Relaxed structures: amorphous Si91Al9 oxynitride with 70% N

A learned potential made each cell by melting and quenching, and DFT then relaxed it at 0 K.

A cell of the glass, with its volume free (Al4N42O17Si37), relaxed in r2SCAN+rVV10:
100
Lattice="10.3802 0 0 0 10.3802 0 0 0 10.3802" pbc="T T T"
Al 6.478 8.255 0.036
O 2.928 3.075 0.117
Si 4.821 6.094 0.129
N 2.652 10.202 0.155
Si 4.231 0.403 0.281
Al 0.574 0.846 0.509
N 3.278 5.601 0.611
O 6.59 2.179 0.841
Si 9.713 8.189 0.792
N 8.065 8.39 0.958
O 9.055 1.467 1.09
Si 6.611 3.791 1.126
Si 1.948 9.079 1.066
N 0.344 9.479 1.119
N 5.482 7.202 1.202
Si 1.524 6.107 1.283
O 8.239 4.096 1.413
Si 2.954 2.548 1.724
O 10.218 6.798 1.651
N 4.149 1.272 1.838
N 2.271 7.627 1.807
N 1.34 1.967 1.88
Si 7.936 8.809 2.556
N 6.215 4.156 2.716
Si 5.181 7.787 2.725
Si 8.786 1.361 2.829
O 4.137 9.101 2.757
N 7.625 0.134 2.906
N 3.331 3.746 3.043
Si 7.967 4.3 3.036
N 1.374 5.721 3.16
Si 4.012 0.3 3.317
Si 9.897 6.748 3.449
Si 2.578 7.061 3.379
N 9.4 8.428 3.395
Si 1.181 1.534 3.528
Si 4.805 4.512 3.468
N 8.428 5.828 3.549
N 6.561 8.354 3.491
N 4.243 6.382 3.635
N 10.088 0.682 3.731
N 8.528 2.814 3.78
N 2.593 0.76 4.14
Si 1.991 4.312 4.135
Si 6.761 9.931 4.263
N 5.27 0.26 4.549
N 1.224 2.912 4.639
Si 9.593 9.659 4.603
O 2.475 7.966 4.668
N 5.242 4.585 5.157
Si 8.28 6.133 5.315
N 9.936 6.69 5.263
Si 4.157 5.849 5.396
N 8.026 9.745 5.478
Si 8.576 2.886 5.572
N 2.582 5.164 5.596
Al 2.49 1.882 5.668
O 0.345 9.27 5.716
N 8.063 4.525 5.802
Si 4.818 0.288 6.193
N 7.07 7.113 6.196
Si 6.452 4.051 6.269
Al 2.961 8.217 6.344
N 7.004 2.406 6.373
Si 0.209 7.776 6.389
N 4.223 1.88 6.457
O 4.436 6.998 6.537
O 3.492 9.79 6.598
Si 7.405 8.744 6.795
N 9.434 2.043 6.894
Si 1.851 5.58 7.157
N 1.641 7.297 7.186
N 6 9.846 7.204
O 9.237 8.062 7.351
N 1.896 1.949 7.482
O 0.356 5.088 7.544
Si 5.931 6.699 7.65
N 6.165 4.967 7.681
Si 7.904 1.945 7.76
Si 3.488 1.781 7.953
Si 0.326 1.955 8.102
O 2.803 4.807 8.305
N 7.116 7.844 8.598
Si 8.726 7.239 8.717
Si 5.937 0.138 8.815
N 7.575 0.675 8.945
Si 7.169 4.614 9.024
N 8.646 5.564 9.028
O 4.891 6.824 9.014
N 4.554 1.275 9.125
N 7.84 3.063 9.093
Si 10.196 4.786 9.087
O 0.095 0.792 9.197
O 0.111 3.206 9.158
O 9.95 7.749 9.634
Si 2.522 4.564 9.914
Si 7.86 1.782 10.275
N 6.017 4.797 10.312
N 0.958 5.23 10.298
N 5.554 9.774 10.29

A cell of the glass, with its volume free (Al4N42O19Si38), relaxed in r2SCAN+rVV10:
103
Lattice="10.7204 0 0 0 10.7204 0 0 0 10.7204" pbc="T T T"
Si 8.727 6.658 0.337
N 2.83 2.745 0.412
O 6.948 9.364 0.44
Si 9.966 4.585 0.52
Si 9.382 1.984 0.59
N 6.007 3.748 0.585
Al 4.112 4.036 0.823
Si 2.812 6.73 0.789
O 3.394 8.283 0.821
Si 2.752 9.804 0.936
N 0.212 1.467 1.161
N 8.463 5.201 1.23
Si 7.623 10.644 1.166
O 9.424 7.846 1.264
Si 1.488 2.679 1.375
O 1.362 6.851 1.524
Si 0.339 8.121 1.507
Si 7.34 3.937 1.629
N 0.472 4.126 1.592
N 3.692 5.596 1.7
N 8.38 2.517 1.865
N 1.158 9.645 1.911
N 6.359 0.697 2.044
Si 10.632 0.213 2.252
O 9.035 10.44 2.253
N 3.396 10.647 2.262
Si 4.948 0.189 2.978
Si 7.256 1.902 3.055
N 2.035 2.845 3.052
N 6.729 3.607 3.223
Si 0.838 4.136 3.262
Si 3.362 5.668 3.381
N 0.183 7.824 3.427
Si 2.08 10.307 3.351
N 0.725 0.556 3.745
N 1.678 5.454 3.902
N 3.333 7.307 3.968
N 5.349 9.534 3.951
N 4.494 1.505 4.091
Si 3.357 2.799 4.148
N 4.161 4.344 4.131
Si 9.5 7.234 4.061
N 10.468 3.298 4.335
Si 1.577 7.137 4.268
N 7.956 7.838 4.297
N 7.229 0.922 4.48
Si 5.83 4.217 4.525
Al 7.156 9.635 4.507
O 2.679 9.645 4.681
Si 0.693 1.924 4.796
Si 4.078 8.685 4.757
N 9.339 5.826 5.013
Si 5.788 1.427 5.313
O 2.234 2.593 5.497
Si 7.772 6.542 5.532
Si 9.826 4.254 5.643
N 6.547 5.383 5.623
N 5.898 3.038 5.743
N 1.406 7.393 5.912
O 0.168 1.271 6.186
N 7.291 9.539 6.312
O 8.514 3.686 6.402
N 4.568 8.628 6.408
O 9.86 8.792 6.438
Si 6.943 3.968 6.7
N 5.343 0.678 6.8
N 0.377 4.276 6.751
Al 1.304 5.834 6.876
Si 0.622 8.434 6.972
Si 5.8 9.736 7.02
O 8.002 7.084 7.072
Si 1.779 3.345 7.162
Si 8.407 8.681 7.184
N 2.709 4.734 7.49
Si 0.661 0.811 7.674
N 1.137 9.859 7.778
Si 4.387 8.041 8.013
Si 5.977 1.648 8.098
O 0.537 7.068 8.074
N 1.853 1.961 8.171
N 6.53 3.421 8.242
O 7.409 0.921 8.279
O 4.565 6.466 8.263
O 10.033 0.877 8.566
N 5.732 8.944 8.624
O 2.971 8.386 8.676
Si 3.428 5.439 8.808
N 8.457 9.246 8.82
Si 8.643 0.237 9.037
Si 1.828 9.384 9.29
N 4.905 1.866 9.374
Al 3.071 1.623 9.674
Si 5.653 3.408 9.685
O 4.337 4.466 9.739
Si 0.747 6.854 9.717
Si 7.065 8.65 9.686
N 2.322 6.11 9.954
O 7.451 7.121 10.162
N 2.568 10.602 10.194
O 9.633 3.262 10.335
N 10.127 5.973 10.258
N 0.778 8.443 10.333
N 8.5 0.697 10.655

A cell of the glass, with its volume free (Al3N41O17Si37), relaxed in r2SCAN+rVV10:
98
Lattice="10.3045 0 0 0 10.3045 0 0 0 10.3045" pbc="T T T"
Si 2.248 0.036 0.115
Si 3.1 2.912 0.343
Si 0.654 5.765 0.333
N 0.601 9.995 0.275
N 4.588 3.778 0.636
O 3.059 9.035 0.568
Si 9.762 0.882 0.763
N 8.582 9.725 0.762
O 2.051 6.236 0.943
N 2.888 1.351 1.002
O 1.757 3.651 0.959
Si 4.64 9.018 1.021
O 6.919 5.009 1.142
O 4.869 7.429 1.212
N 9.765 4.972 1.32
Si 0.185 3.322 1.492
O 6.826 1.065 1.569
O 8.112 7.236 1.647
Si 5.626 4.325 1.878
Si 8.281 5.632 1.857
Al 3.489 6.557 1.93
N 9.89 1.761 2.209
Si 8.45 8.75 2.185
N 4.737 10.133 2.393
Si 3.379 0.89 2.566
O 4.421 5.124 2.778
O 9.895 8.55 2.919
Si 6.249 0.35 2.97
O 2.201 10.205 3.092
N 6.164 3.388 3.249
N 7.387 9.421 3.334
N 0.588 3.662 3.415
N 3.234 7.532 3.414
N 8.087 5.262 3.523
N 3.359 2.301 3.553
Si 9.886 2.208 3.796
Al 4.507 3.648 4.022
O 0.593 6.444 4.112
Si 2.55 8.937 4.053
Si 7.542 3.735 4.177
Si 1.957 2.812 4.305
Si 10.202 7.892 4.395
O 5.921 0.911 4.528
Si 0.709 4.949 4.623
N 8.588 2.548 4.761
Si 7.473 6.278 4.759
N 6.13 7.363 4.79
Si 4.344 7.519 4.777
N 0.796 1.651 4.891
Si 7.338 8.699 4.917
N 1.073 8.966 5.034
N 8.635 7.543 5.076
N 2.177 4.281 5.196
N 3.865 9.138 5.151
N 4.606 3.957 5.82
N 7.302 4.75 5.797
Si 0.993 0.171 5.864
O 9.991 4.703 5.896
N 3.566 6.585 5.937
Si 6.217 0.7 6.156
N 7.47 9.807 6.184
Si 3.334 4.964 6.301
Al 9.941 2.24 6.445
N 2.534 0.694 6.521
Si 6.005 3.873 6.676
Si 3.656 9.717 6.72
N 9.905 0.426 6.77
N 6.579 2.273 6.807
Si 8.722 4.703 6.885
N 5.153 10.277 7.294
Si 2.704 7.011 7.43
N 1.03 7.092 7.388
Si 8.627 9.933 7.511
N 1.058 2.686 7.664
N 8.864 3.239 7.809
Si 2.45 1.767 7.935
O 3.008 5.369 7.877
N 8.524 6.018 7.933
N 3.561 8.451 7.947
Si 9.92 7.123 8.154
Si 7.492 2.189 8.278
N 6.011 4.595 8.268
Si 6.821 6.157 8.352
N 6.218 7.606 8.352
N 9.193 8.634 8.438
Si 5.199 8.92 8.46
N 7.909 0.613 8.741
O 2.343 0.488 8.913
N 3.577 2.759 8.921
Si 0.069 3.299 8.866
O 0.494 4.842 9.266
Si 5.162 3.392 9.361
N 6.449 2.317 9.608
O 10.212 7.198 10.017
Si 9.751 8.88 10.021
N 5.546 9.71 10.019
Si 6.744 0.652 10.212
N 9.969 2.431 10.266

A cell of the glass, with its volume free (Al4N40O18Si36), relaxed in r2SCAN+rVV10:
98
Lattice="10.2932 0 0 0 10.2932 0 0 0 10.2932" pbc="T T T"
O 2.891 7.636 0.127
N 7.704 3.375 0.246
N 9.857 7.785 0.302
N 5.19 9.569 0.299
Al 9.432 3.943 0.634
N 3.267 1.658 0.651
Si 6.714 0.027 0.891
Al 9.07 9.352 0.944
N 0.593 2.636 1.002
Si 6.225 3.359 1.002
N 5.782 1.609 1.082
Si 2.6 6.907 1.533
O 3.656 5.642 1.65
Si 9.826 6.85 1.698
N 8.939 5.394 1.804
O 5.596 7.373 1.775
Si 4.655 8.778 1.842
N 7.438 9.309 2.004
N 10.286 10.214 2.004
Si 4.252 1.361 2.054
N 1.129 6.287 2.074
Si 0.407 1.521 2.296
N 5.821 4.34 2.339
Si 5.028 5.963 2.487
N 3.155 8.18 2.515
O 9.359 2.318 2.831
N 4.807 10.23 2.881
N 9.232 7.904 3.022
O 4.083 2.531 3.173
Si 7.504 8.108 3.268
Si 8.515 5.3 3.448
Si 9.897 9.456 3.48
N 1.727 1.284 3.617
Si 1.16 5.572 3.625
Si 6.268 3.445 3.787
N 6.753 1.774 3.939
O 7.854 3.854 3.94
N 7.228 6.411 3.872
Si 2.676 2.627 4.127
N 2.121 4.221 4.116
N 4.622 6.656 4.063
Si 5.96 0.214 4.193
Si 8.532 1.996 4.181
Si 3.205 7.695 4.198
N 9.962 5.153 4.339
O 0.916 9.045 4.319
N 6.753 9.012 4.506
N 9.146 0.323 4.584
N 1.99 6.622 4.776
Si 1.931 10.189 4.818
O 5.635 4.42 4.979
Si 5.921 6.178 5.025
O 3.242 9.16 5.027
N 9.461 2.582 5.576
Si 2.301 5.149 5.63
N 3.299 2.373 5.655
O 5.458 0.282 5.817
Si 9.934 4.226 5.816
Si 9.861 0.978 6.007
Si 4.411 3.556 6.215
O 3.798 5.115 6.194
N 1.299 0.518 6.346
Al 6.294 8.804 6.252
O 5.74 2.696 6.514
N 6.031 6.954 6.544
O 8.737 4.957 6.616
N 1.119 4.511 6.749
Si 5.77 1.202 7.273
Al 2.806 1.759 7.361
N 9.366 0.445 7.579
O 3.709 3.394 7.769
N 6.53 9.793 7.856
Si 0.726 0.234 8.041
Si 8.707 5.493 8.142
O 9.175 7.076 8.107
Si 5.9 6.326 8.165
N 4.389 1.012 8.309
N 7.086 1.921 8.255
O 3.968 8.451 8.28
Si 7.934 0.471 8.51
Si 1.114 4.87 8.51
N 7.038 5.074 8.463
N 1.535 6.577 8.556
N 1.554 1.525 8.743
N 4.297 5.883 8.742
O 0.832 9.051 8.65
Si 3.126 7.152 8.888
Si 6.942 3.441 9.008
Si 0.17 7.596 9.018
Si 5.4 8.953 8.987
Si 3.852 4.307 9.115
O 6.266 7.569 9.148
N 9.832 4.663 9.16
N 2.243 4.065 9.624
N 5.205 3.416 9.798
Si 4.625 1.618 9.874
N 8.055 0.117 10.124
Si 1.83 2.42 10.188

A cell of the glass, with its volume free (Al3N41O17Si37), relaxed in r2SCAN+rVV10:
98
Lattice="10.3716 0 0 0 10.3716 0 0 0 10.3716" pbc="T T T"
Si 7.403 5.315 0.102
O 4.044 4.677 0.222
N 0.735 6.085 0.217
O 9.283 8.048 0.296
N 1.47 8.658 0.312
O 6.452 4.009 0.364
Si 1.827 10.271 0.602
N 4.756 2.091 0.663
Si 0.888 2.264 0.751
N 9.597 2.386 0.837
Si 3.045 8.076 0.761
N 3.497 9.852 0.774
Si 4.906 0.405 1.176
Si 3.805 3.471 1.265
N 2.087 3.27 1.404
N 7.854 0.462 1.548
N 7.849 6.101 1.54
N 1.169 0.798 1.845
Si 8.89 7.493 1.79
Si 1.169 6.275 1.945
N 2.782 6.902 2.01
Al 8.49 2.061 2.247
O 5.298 6.905 2.527
N 7.651 8.288 2.673
Si 7.139 9.896 2.739
N 5.398 10.12 2.722
Si 6.883 6.727 2.818
N 10.301 7.224 2.753
Si 2.039 3.749 3.026
N 3.832 3.826 3.017
N 1.123 5.17 3.286
N 8.18 3.315 3.41
Si 3.915 6.842 3.374
Si 1.586 0.907 3.463
O 3.144 0.55 3.792
N 1.475 2.504 3.995
Si 4.318 9.852 4.03
O 7.52 0.394 4.09
N 3.478 8.334 4.147
N 7.248 5.967 4.286
Si 0.226 6.368 4.296
O 0.601 0.049 4.437
Si 7.352 4.243 4.413
Si 4.354 4.04 4.638
N 4.166 5.796 4.77
N 5.928 3.542 5.218
O 7.404 8.679 5.423
Si 2.517 8.042 5.541
Si 6.947 10.25 5.509
N 9.387 6.507 5.574
N 1.371 6.837 5.607
N 5.172 10.044 5.578
Si 1.693 2.796 5.651
Si 7.706 7.048 5.747
N 3.307 3.409 5.879
O 0.322 3.72 5.865
Si 0.795 0.077 6.068
O 2.021 9.376 6.275
Si 4.623 6.219 6.392
O 8.036 3.841 6.464
N 6.258 6.499 6.608
O 3.852 7.801 6.625
N 7.317 1.172 6.653
N 1.416 1.502 6.684
Si 6.606 2.816 6.667
N 9.698 10.075 6.824
Si 0.143 6.636 6.935
Si 4.646 9.268 6.997
Si 9.609 3.823 7.055
Si 3.919 3.682 7.534
N 8.238 7.595 7.544
Si 8.714 0.889 7.655
N 4.009 5.381 7.728
N 0.002 5.187 7.849
N 5.537 3.052 8.034
Si 9.255 8.853 7.975
N 9.536 2.383 8.132
Si 6.762 7.135 8.103
O 5.788 8.612 8.092
N 0.301 7.853 8.255
O 3.925 9.994 8.259
Al 1.393 2.152 8.409
O 2.948 2.887 8.49
N 8.554 10.101 8.981
Si 0.067 4.903 9.548
Al 4.561 5.904 9.48
N 6.419 6.263 9.459
Si 4.736 9.142 9.475
O 0.828 3.452 9.644
N 7.363 1.907 9.651
Si 5.892 2.767 9.795
Si 8.816 2.826 9.772
N 8.766 4.541 9.768
O 1.4 1.084 9.861
N 4.059 7.635 9.888
Si 0.354 7.663 9.952
Si 7.509 0.282 10.247
N 5.906 10.021 10.335
